Relaxed structures: P-3m1 SnS2(0001) on P4/nmm BiOF(001)

6 cells of SnS2(0001) on 5 of BiOF(001), with [11-20] along [100]; the film is strained by +1.8% and −2.1% in the plane and +0.3% along its normal. The learned potential PET-MAD placed the film on the substrate, for up to three pairs of terminations. DFT then relaxed up to 6 Å on each side of the interface, with the rest of the substrate held and the rest of the film rigid, and the same atoms of each slab alone.

The interface (30 Bi, 30 F, 30 O, 48 S and 24 Sn atoms), relaxed in r2SCAN+rVV10:
162
Lattice="3.7289 0 0 0 18.6445 0 0 0 53.76" pbc="T T F"
F 2.001 0.173 6.859
F 2.001 3.902 6.859
F 2.001 7.631 6.859
F 2.001 11.36 6.859
F 2.001 15.089 6.859
Bi 3.627 1.746 7.683
Bi 3.627 5.475 7.683
Bi 3.627 9.204 7.683
Bi 3.627 12.933 7.683
Bi 3.627 16.662 7.683
O 1.844 1.847 8.991
O 3.713 3.707 8.99
O 1.844 5.576 8.991
O 3.713 7.436 8.99
O 1.844 9.305 8.991
O 3.713 11.164 8.99
O 1.844 13.034 8.991
O 3.713 14.893 8.99
O 1.844 16.763 8.991
O 3.713 18.622 8.99
Bi 1.819 3.669 10.279
Bi 1.819 7.398 10.279
Bi 1.819 11.127 10.279
Bi 1.819 14.856 10.279
Bi 1.819 18.584 10.279
F 0.049 1.938 11.152
F 0.049 5.666 11.152
F 0.049 9.395 11.152
F 0.049 13.124 11.152
F 0.049 16.853 11.152
F 1.864 0 13.032
F 1.864 3.729 13.032
F 1.864 7.458 13.032
F 1.864 11.187 13.032
F 1.864 14.916 13.032
Bi 0 1.864 13.882
Bi 0 5.593 13.882
Bi 0 9.322 13.882
Bi 0 13.051 13.882
Bi 0 16.78 13.882
O 0 0 15.179
O 1.864 1.864 15.179
O 0 3.729 15.179
O 1.864 5.593 15.179
O 0 7.458 15.179
O 1.864 9.322 15.179
O 0 11.187 15.179
O 1.864 13.051 15.179
O 0 14.916 15.179
O 1.864 16.78 15.179
Bi 1.864 0 16.477
Bi 1.864 3.729 16.477
Bi 1.864 7.458 16.477
Bi 1.864 11.187 16.477
Bi 1.864 14.916 16.477
F 0 1.864 17.327
F 0 5.593 17.327
F 0 9.322 17.327
F 0 13.051 17.327
F 0 16.78 17.327
F 1.916 0.137 19.234
F 1.917 3.613 19.236
F 1.917 7.519 19.201
F 1.907 11.191 19.216
F 1.925 14.966 19.198
Bi 3.684 9.304 20.047
Bi 3.674 1.855 20.057
Bi 3.683 5.584 20.093
Bi 3.685 13.025 20.069
Bi 3.686 16.744 20.068
O 1.843 5.576 21.347
O 3.713 7.461 21.312
O 1.855 9.335 21.349
O 3.718 14.903 21.302
O 1.852 16.799 21.337
O 1.857 1.851 21.409
O 3.709 3.728 21.39
O 3.71 11.182 21.392
O 1.851 13.021 21.353
O 3.71 18.64 21.4
Bi 1.791 11.138 22.637
Bi 1.799 18.608 22.638
Bi 1.782 3.667 22.669
Bi 1.753 7.431 22.658
Bi 1.736 14.881 22.666
F 0.089 5.807 23.408
F 0.126 16.639 23.398
F 0.136 1.98 23.491
F 0.16 9.296 23.451
F 0.149 13.227 23.465
S 0.227 11.279 26.093
S 2.092 14.441 26.125
S 2.094 8.131 26.154
S 0.231 17.553 26.221
S 2.091 1.968 26.275
S 0.236 5.006 26.27
Sn 0.233 7.13 27.647
Sn 2.091 10.248 27.57
Sn 0.23 13.365 27.551
Sn 0.231 0.938 27.733
Sn 2.092 16.487 27.66
Sn 2.095 4.027 27.767
S 2.094 12.334 29.018
S 0.228 9.246 29.054
S 0.227 15.407 29.081
S 0.228 2.998 29.232
S 2.098 6.154 29.156
S 2.096 18.525 29.183
S 2.094 1.998 32.162
S 0.229 5.105 32.162
S 2.094 8.213 32.162
S 0.229 11.32 32.162
S 2.094 14.428 32.162
S 0.229 17.535 32.162
Sn 0.228 0.965 33.631
Sn 2.092 4.072 33.631
Sn 0.228 7.179 33.631
Sn 2.092 10.287 33.631
Sn 0.228 13.394 33.631
Sn 2.092 16.502 33.631
S 0.227 3.036 35.096
S 2.091 6.143 35.096
S 0.227 9.251 35.096
S 2.091 12.358 35.096
S 0.227 15.466 35.096
S 2.091 18.573 35.096
S 2.094 1.998 38.11
S 0.229 5.105 38.11
S 2.094 8.213 38.11
S 0.229 11.32 38.11
S 2.094 14.428 38.11
S 0.229 17.535 38.11
Sn 0.228 0.965 39.578
Sn 2.092 4.072 39.578
Sn 0.228 7.179 39.578
Sn 2.092 10.287 39.578
Sn 0.228 13.394 39.578
Sn 2.092 16.502 39.578
S 0.227 3.036 41.043
S 2.091 6.143 41.043
S 0.227 9.251 41.043
S 2.091 12.358 41.043
S 0.227 15.466 41.043
S 2.091 18.573 41.043
S 2.093 2.032 44.049
S 0.228 5.14 44.049
S 2.093 8.247 44.049
S 0.228 11.355 44.049
S 2.093 14.462 44.049
S 0.228 17.569 44.049
Sn 0.228 1 45.516
Sn 2.093 4.108 45.516
Sn 0.228 7.215 45.516
Sn 2.093 10.323 45.516
Sn 0.228 13.43 45.516
Sn 2.093 16.538 45.516
S 0.227 3.073 46.982
S 2.091 6.18 46.982
S 0.227 9.288 46.982
S 2.091 12.395 46.982
S 0.227 15.503 46.982
S 2.091 18.61 46.982

The strained slab of P-3m1 SnS2(0001) alone (48 S and 24 Sn atoms), relaxed in r2SCAN+rVV10:
72
Lattice="3.7289 0 0 0 18.6445 0 0 0 34.56" pbc="T T F"
S 2.11 1.985 6.904
S 0.245 5.091 6.903
S 2.109 8.199 6.903
S 0.244 11.306 6.904
S 2.11 14.414 6.904
S 0.245 17.522 6.903
Sn 0.245 0.951 8.369
Sn 2.11 4.058 8.37
Sn 0.245 7.167 8.37
Sn 2.109 10.273 8.37
Sn 0.245 13.38 8.37
Sn 2.11 16.488 8.37
S 0.243 3.024 9.837
S 2.107 6.132 9.835
S 0.242 9.24 9.836
S 2.107 12.346 9.836
S 0.243 15.453 9.836
S 2.107 18.562 9.835
S 2.107 2.02 12.838
S 0.242 5.127 12.838
S 2.107 8.235 12.838
S 0.242 11.342 12.838
S 2.107 14.45 12.838
S 0.242 17.557 12.838
Sn 0.241 0.987 14.306
Sn 2.105 4.094 14.306
Sn 0.241 7.201 14.306
Sn 2.105 10.309 14.306
Sn 0.241 13.416 14.306
Sn 2.105 16.524 14.306
S 0.24 3.058 15.771
S 2.104 6.165 15.771
S 0.24 9.273 15.771
S 2.104 12.38 15.771
S 0.24 15.488 15.771
S 2.104 18.595 15.771
S 2.107 2.02 18.785
S 0.242 5.127 18.785
S 2.107 8.235 18.785
S 0.242 11.342 18.785
S 2.107 14.45 18.785
S 0.242 17.557 18.785
Sn 0.241 0.987 20.254
Sn 2.105 4.094 20.254
Sn 0.241 7.201 20.254
Sn 2.105 10.309 20.254
Sn 0.241 13.416 20.254
Sn 2.105 16.524 20.254
S 0.24 3.058 21.719
S 2.104 6.165 21.719
S 0.24 9.273 21.719
S 2.104 12.38 21.719
S 0.24 15.488 21.719
S 2.104 18.595 21.719
S 2.106 2.054 24.725
S 0.241 5.162 24.725
S 2.106 8.269 24.725
S 0.241 11.377 24.725
S 2.106 14.484 24.725
S 0.241 17.591 24.725
Sn 0.241 1.022 26.192
Sn 2.106 4.13 26.192
Sn 0.241 7.237 26.192
Sn 2.106 10.345 26.192
Sn 0.241 13.452 26.192
Sn 2.106 16.56 26.192
S 0.24 3.095 27.657
S 2.104 6.202 27.657
S 0.24 9.31 27.657
S 2.104 12.417 27.657
S 0.24 15.525 27.657
S 2.104 18.632 27.657
